Relaxed structures: Fm-3m NaCl(110) on Ia-3 Gd2O3(110)

4 cells of NaCl(110) on 1 of Gd2O3(110), with [1-11] along [1-1-1]; the film is strained by −3.5% and −3.5% in the plane and +3.0% along its normal. The learned potential PET-MAD placed the film on the substrate, for up to three pairs of terminations. DFT then relaxed up to 6 Å on each side of the interface, with the rest of the substrate held and the rest of the film rigid, and the same atoms of each slab alone.

The interface (40 Cl, 40 Gd, 40 Na and 60 O atoms), relaxed in r2SCAN+rVV10:
180
Lattice="9.281 0 0 -3.0936 8.7502 0 0 0 51.2" pbc="T T F"
O 0.876 4.303 6.691
O 3.855 2.333 6.757
Gd 4.344 0.209 6.891
O 6.716 5.975 6.922
O 2.48 7.079 6.971
Gd 1.564 2.264 7.065
Gd 4.66 6.597 7.08
Gd -1.237 4.229 7.227
O 2.286 0.023 7.292
O -0.645 2.017 7.263
Gd 1.751 5.41 8.385
O 5.312 7.934 8.598
O 5.322 0.85 8.673
O 4.087 5.288 8.662
Gd -1.749 7.345 8.675
Gd 4.469 3.035 8.766
O 6.683 3.417 8.897
O -0.466 5.474 8.91
Gd 7.563 1.28 8.997
O 2.132 3.162 8.966
O -0.739 8.64 10.309
O 2.097 6.539 10.389
Gd 4.433 6.73 10.435
O -0.471 2.337 10.567
Gd -1.538 4.38 10.649
Gd 4.632 0 10.66
O 6.663 6.421 10.709
Gd 1.75 2.035 10.874
O 4.095 2.215 10.883
O 6.93 0.077 10.966
Gd -1.353 7.519 12.248
O 6.676 3.268 12.32
O 4.104 5.64 12.333
O -0.489 5.319 12.414
Gd 7.928 1.368 12.486
Gd 1.741 5.743 12.486
O 2.084 3.5 12.558
O 0.856 7.937 12.639
O 0.856 0.821 12.652
Gd 4.447 3.418 12.724
Gd 7.54 4.512 14.143
O 3.95 8.743 14.061
O -2.355 6.801 14.156
O 3.833 1.873 14.286
Gd 1.547 2.188 14.38
Gd 4.641 6.563 14.38
O -0.739 2.502 14.475
O 2.355 6.324 14.605
Gd 1.741 8.613 14.618
O 5.331 4.383 14.7
Gd 7.928 0.957 16.037
O 2.238 3.554 16.109
O -0.856 5.189 16.122
O 1.01 0.875 16.203
Gd 4.447 3.007 16.275
Gd -1.741 7.382 16.275
O 0.489 7.807 16.347
O 5.699 1.107 16.441
O 5.177 7.485 16.428
Gd 1.353 5.606 16.512
O 5.448 4.3 17.85
O 8.271 2.14 17.944
Gd 1.353 2.325 17.932
O 2.605 6.7 18.075
Gd 4.641 0 18.169
Gd -1.547 4.375 18.169
O 3.582 2.05 18.264
Gd 4.835 6.426 18.407
O -2.083 6.61 18.394
O 0.739 4.45 18.489
Gd 4.841 3.145 19.822
O 1.012 1.252 19.897
O 0.479 7.648 19.901
O 5.703 0.931 20.004
Gd 7.928 1.364 20.038
Gd 1.747 5.744 20.063
O 5.173 7.879 20.122
O 7.052 3.564 20.209
O 3.949 5.196 20.224
Gd -1.761 7.795 20.27
Gd 4.442 0.115 21.736
O 3.825 2.383 21.692
O 0.878 4.346 21.65
O 6.899 6.27 21.858
Gd 1.553 2.186 21.968
Gd 4.595 6.559 22.009
O 2.321 6.863 22.052
O 8.544 1.902 22.164
Gd -1.366 4.248 22.213
O -0.866 8.738 22.306
Gd 1.715 5.242 23.59
O 4.025 5.166 23.615
Gd -1.752 7.383 23.727
O 5.303 0.775 23.759
Gd 4.446 3.031 23.768
O 6.69 3.32 23.783
O 5.342 7.876 23.788
Gd 7.437 1.167 23.913
O -0.525 5.571 23.949
O 2.097 3.051 23.967
Na 4.527 6.389 25.517
Na 7.737 4.309 25.644
Na 4.666 0.096 25.895
Na 1.736 2.412 26.058
Cl 1.924 6.061 26.25
Cl -1.082 8.384 26.211
Cl 8.262 1.687 26.399
Cl 4.625 3.207 26.491
Cl 4.956 6.846 28.186
Cl -1.317 4.722 28.288
Na 0.281 0.287 28.449
Na 0.251 6.868 28.405
Cl 4.945 0.266 28.495
Na 6.438 2.484 28.479
Na 3.33 4.699 28.459
Cl 1.774 2.524 28.618
Na 6.436 5.78 30.337
Na 3.376 1.384 30.442
Cl 7.989 1.38 30.424
Na 0.195 3.622 30.428
Cl 4.908 3.608 30.433
Cl 1.795 5.782 30.419
Cl -1.292 7.938 30.412
Na 3.4 7.916 30.381
Na 0.254 0.297 32.446
Cl 4.894 0.297 32.446
Cl 1.8 2.485 32.446
Na 6.441 2.485 32.446
Cl -1.293 4.672 32.446
Na 3.347 4.672 32.446
Na 0.254 6.86 32.446
Cl 4.894 6.86 32.446
Na 3.347 1.391 34.468
Cl 7.988 1.391 34.468
Na 0.254 3.579 34.468
Cl 4.894 3.579 34.468
Cl 1.8 5.766 34.468
Na 6.441 5.766 34.468
Cl -1.293 7.954 34.468
Na 3.347 7.954 34.468
Na 0.254 0.297 36.489
Cl 4.894 0.297 36.489
Cl 1.8 2.485 36.489
Na 6.441 2.485 36.489
Cl -1.293 4.672 36.489
Na 3.347 4.672 36.489
Na 0.254 6.86 36.489
Cl 4.894 6.86 36.489
Na 3.347 1.391 38.511
Cl 7.988 1.391 38.511
Na 0.254 3.579 38.511
Cl 4.894 3.579 38.511
Cl 1.8 5.766 38.511
Na 6.441 5.766 38.511
Cl -1.293 7.954 38.511
Na 3.347 7.954 38.511
Na 0.251 0.299 40.496
Na 6.438 2.486 40.496
Na 3.344 4.674 40.496
Na 0.25 6.862 40.496
Cl 4.895 0.297 40.552
Cl 1.801 2.484 40.552
Cl -1.292 4.671 40.552
Cl 4.895 6.859 40.552
Cl 7.985 1.393 42.512
Cl 4.892 3.58 42.512
Cl 1.798 5.768 42.512
Cl -1.296 7.955 42.512
Na 3.348 1.39 42.623
Na 0.254 3.578 42.623
Na 6.441 5.765 42.623
Na 3.348 7.953 42.623
Na 0.248 0.298 44.402
Na 6.436 2.486 44.402
Na 3.342 4.674 44.402
Na 0.248 6.861 44.402
Cl 4.894 0.296 44.616
Cl 1.8 2.484 44.616
Cl -1.294 4.671 44.616
Cl 4.894 6.859 44.616

The strained slab of Fm-3m NaCl(110) alone (40 Cl and 40 Na atoms), relaxed in r2SCAN+rVV10:
80
Lattice="9.281 0 0 -3.0936 8.7502 0 0 0 32" pbc="T T F"
Cl 7.988 1.385 6.863
Cl 4.894 3.572 6.863
Cl 1.8 5.76 6.863
Cl -1.293 7.947 6.863
Na 3.345 1.386 7.075
Na 0.251 3.574 7.075
Na 6.438 5.761 7.075
Na 3.345 7.949 7.075
Na 0.254 0.292 8.855
Na 6.441 2.48 8.855
Na 3.348 4.667 8.855
Na 0.254 6.855 8.855
Cl 4.894 0.293 8.966
Cl 1.8 2.481 8.966
Cl -1.294 4.668 8.966
Cl 4.894 6.856 8.966
Cl 7.99 1.385 10.928
Cl 4.896 3.573 10.928
Cl 1.803 5.761 10.928
Cl -1.291 7.948 10.928
Na 3.347 1.387 10.979
Na 0.254 3.575 10.979
Na 6.441 5.762 10.979
Na 3.347 7.95 10.979
Na 0.256 0.292 12.967
Cl 4.897 0.292 12.967
Cl 1.803 2.48 12.967
Na 6.444 2.48 12.967
Cl -1.291 4.667 12.967
Na 3.35 4.667 12.967
Na 0.256 6.855 12.967
Cl 4.897 6.855 12.967
Na 3.35 1.386 14.989
Cl 7.99 1.386 14.989
Na 0.256 3.574 14.989
Cl 4.897 3.574 14.989
Cl 1.803 5.761 14.989
Na 6.444 5.761 14.989
Cl -1.291 7.949 14.989
Na 3.35 7.949 14.989
Na 0.256 0.292 17.01
Cl 4.897 0.292 17.01
Cl 1.803 2.48 17.01
Na 6.444 2.48 17.01
Cl -1.291 4.667 17.01
Na 3.35 4.667 17.01
Na 0.256 6.855 17.01
Cl 4.897 6.855 17.01
Na 3.35 1.386 19.032
Cl 7.99 1.386 19.032
Na 0.256 3.574 19.032
Cl 4.897 3.574 19.032
Cl 1.803 5.761 19.032
Na 6.444 5.761 19.032
Cl -1.291 7.949 19.032
Na 3.35 7.949 19.032
Na 0.253 0.294 21.017
Na 6.44 2.482 21.017
Na 3.347 4.669 21.017
Na 0.253 6.857 21.017
Cl 4.898 0.292 21.073
Cl 1.804 2.479 21.073
Cl -1.29 4.667 21.073
Cl 4.898 6.854 21.073
Cl 7.988 1.388 23.033
Cl 4.894 3.575 23.033
Cl 1.8 5.763 23.033
Cl -1.293 7.95 23.033
Na 3.35 1.385 23.144
Na 0.256 3.573 23.144
Na 6.444 5.76 23.144
Na 3.35 7.948 23.144
Na 0.251 0.293 24.923
Na 6.438 2.481 24.923
Na 3.345 4.669 24.923
Na 0.251 6.856 24.923
Cl 4.896 0.291 25.137
Cl 1.803 2.479 25.137
Cl -1.291 4.666 25.137
Cl 4.896 6.854 25.137

The interface (40 Cl, 40 Gd, 40 Na and 60 O atoms), relaxed in r2SCAN+rVV10:
180
Lattice="9.281 0 0 -3.0936 8.7502 0 0 0 51.2" pbc="T T F"
O 5.227 0.868 6.736
Gd 1.771 5.185 6.808
O 5.501 8.121 6.776
O 3.972 5.198 6.855
Gd 4.447 2.975 7.003
O -0.416 5.6 6.966
Gd -1.784 7.336 7.007
O 2.098 3.131 7.08
O 6.569 3.303 7.142
Gd 7.387 1.198 7.159
O -0.764 8.646 8.335
Gd 4.451 6.703 8.355
O 2.084 6.516 8.477
O -0.491 2.303 8.628
Gd -1.507 4.33 8.592
Gd 1.518 8.736 8.656
O 6.686 6.398 8.763
Gd 1.705 2.024 8.936
O 6.862 0.111 9.001
O 4.056 2.179 9.003
O 6.68 3.291 10.399
O 4.108 5.671 10.377
Gd -1.333 7.495 10.358
O -0.475 5.331 10.488
Gd 7.919 1.392 10.565
O 2.074 3.516 10.636
Gd 1.743 5.739 10.574
O 0.865 0.794 10.737
O 0.834 7.917 10.721
Gd 4.456 3.443 10.796
O 3.95 8.743 12.085
Gd 7.54 4.512 12.167
O -2.355 6.801 12.18
O 3.833 1.873 12.31
Gd 1.547 2.188 12.405
Gd 4.641 6.563 12.405
O -0.739 2.502 12.499
O 2.355 6.324 12.629
Gd 1.741 8.613 12.642
O 5.331 4.383 12.724
Gd 7.928 0.957 14.061
O 2.238 3.554 14.133
O -0.856 5.189 14.146
O 1.01 0.875 14.227
Gd 4.447 3.007 14.299
Gd -1.741 7.382 14.299
O 0.489 7.807 14.371
O 5.699 1.107 14.465
Gd 1.353 5.606 14.537
O 5.177 7.485 14.452
O 5.448 4.3 15.874
O 8.271 2.14 15.968
Gd 1.353 2.325 15.956
O 2.605 6.7 16.099
Gd 4.641 0 16.193
Gd -1.547 4.375 16.193
O 3.582 2.05 16.288
Gd 4.835 6.426 16.431
O -2.083 6.61 16.418
O 0.739 4.45 16.513
O 1.01 1.265 17.935
Gd 4.835 3.144 17.85
O 0.489 7.643 17.922
O 5.699 0.943 18.016
Gd 7.928 1.368 18.088
Gd 1.741 5.743 18.088
O 7.043 3.562 18.241
O 5.177 7.875 18.16
O 3.95 5.196 18.254
Gd -1.741 7.794 18.325
Gd 4.435 0.144 19.743
O 3.828 2.424 19.739
O 0.854 4.379 19.656
O 6.931 6.247 19.898
Gd 1.546 2.191 19.954
Gd 4.645 6.565 19.984
O 2.359 6.891 20.071
O 8.544 1.954 20.199
Gd -1.331 4.235 20.181
O 2.224 0.013 20.321
O 5.317 0.832 21.716
Gd 1.768 5.37 21.658
O 5.317 7.915 21.734
O 4.091 5.27 21.799
Gd 4.445 3.028 21.868
O 6.687 3.433 21.944
Gd -1.76 7.366 21.939
O 2.101 3.126 21.98
O -0.481 5.456 22.046
Gd 7.556 1.212 22.157
Gd 4.422 6.749 23.542
O -0.798 8.676 23.508
O -0.436 2.356 23.622
Gd 7.727 4.357 23.598
O 2.055 6.529 23.559
Gd 4.673 0.01 23.725
Gd 1.792 1.992 23.825
O 6.612 6.268 23.772
O 4.055 2.271 23.933
O 6.894 0.082 24.026
Na -1.626 7.448 25.495
Na 7.913 1.335 25.632
Na 1.676 5.781 25.794
Na 4.514 3.085 25.988
Cl 4.265 5.957 26.204
Cl 7.316 4.026 26.283
Cl 1.485 2.534 26.416
Cl 1.064 8.469 26.402
Cl -1.95 7.568 28.181
Cl 7.456 0.991 28.261
Na 2.755 0.977 28.443
Na -0.312 3.232 28.442
Na 5.866 5.336 28.399
Cl 1.198 5.431 28.394
Na 2.828 7.572 28.392
Cl 4.345 3.132 28.556
Na -0.356 6.501 30.326
Na 5.868 8.646 30.31
Cl 1.209 2.078 30.391
Na 5.921 2.052 30.387
Na 2.748 4.295 30.381
Cl 7.421 4.291 30.39
Cl 4.333 6.472 30.374
Cl 1.235 8.638 30.39
Na 2.773 0.992 32.404
Cl 7.413 0.992 32.404
Na -0.321 3.179 32.404
Cl 4.319 3.179 32.404
Cl 1.226 5.367 32.404
Na 5.866 5.367 32.404
Cl -1.868 7.554 32.404
Na 2.773 7.554 32.404
Cl 1.226 2.086 34.426
Na 5.866 2.086 34.426
Na 2.773 4.273 34.426
Cl 7.413 4.273 34.426
Na -0.321 6.461 34.426
Cl 4.32 6.461 34.426
Cl 1.226 8.648 34.426
Na 5.866 8.648 34.426
Na 2.773 0.992 36.447
Cl 7.413 0.992 36.447
Na -0.321 3.179 36.447
Cl 4.319 3.179 36.447
Cl 1.226 5.367 36.447
Na 5.866 5.367 36.447
Cl -1.868 7.554 36.447
Na 2.773 7.554 36.447
Cl 1.226 2.086 38.469
Na 5.866 2.086 38.469
Na 2.773 4.273 38.469
Cl 7.413 4.273 38.469
Na -0.321 6.461 38.469
Cl 4.32 6.461 38.469
Cl 1.226 8.648 38.469
Na 5.866 8.648 38.469
Na 2.77 0.994 40.454
Cl 7.414 0.991 40.51
Na -0.324 3.181 40.454
Cl 4.32 3.179 40.51
Cl 1.227 5.366 40.51
Na 5.863 5.369 40.454
Cl -1.867 7.554 40.51
Na 2.77 7.556 40.454
Cl 1.223 2.087 42.47
Cl 7.411 4.275 42.47
Cl 4.317 6.463 42.47
Cl 1.223 8.65 42.47
Na 5.867 2.085 42.581
Na 2.773 4.272 42.581
Na -0.321 6.46 42.581
Na 5.867 8.647 42.581
Na 2.767 0.993 44.36
Na -0.326 3.181 44.36
Na 5.861 5.368 44.36
Na 2.767 7.556 44.36
Cl 7.413 0.991 44.574
Cl 4.319 3.178 44.574
Cl 1.225 5.366 44.574
Cl -1.868 7.553 44.574
